Relaxed crystal structures

Ni2N (P4/mmm), relaxed in r2SCAN+rVV10:
{"group": "P4/mmm", "cell": {"a": 2.768, "c": 3.623}, "sites": [["Ni", "1a", 0, 0, 0], ["Ni", "1d", 0.5, 0.5, 0.5], ["N", "1b", 0, 0, 0.5]]}

Tc2N (P63/mmc), relaxed in r2SCAN+rVV10:
{"group": "P6_3/mmc", "cell": {"a": 2.812, "c": 9.688}, "sites": [["Tc", "4f", "1/3", "2/3", 0.6075], ["N", "2c", "1/3", "2/3", 0.25]]}

Sc2N (Fd-3m), relaxed in r2SCAN+rVV10:
{"group": "Fd-3m", "origin": 2, "cell": {"a": 9.115}, "sites": [["Sc", "32e", 0.2436, 0.2436, 0.2436], ["N", "16c", 0, 0, 0]]}
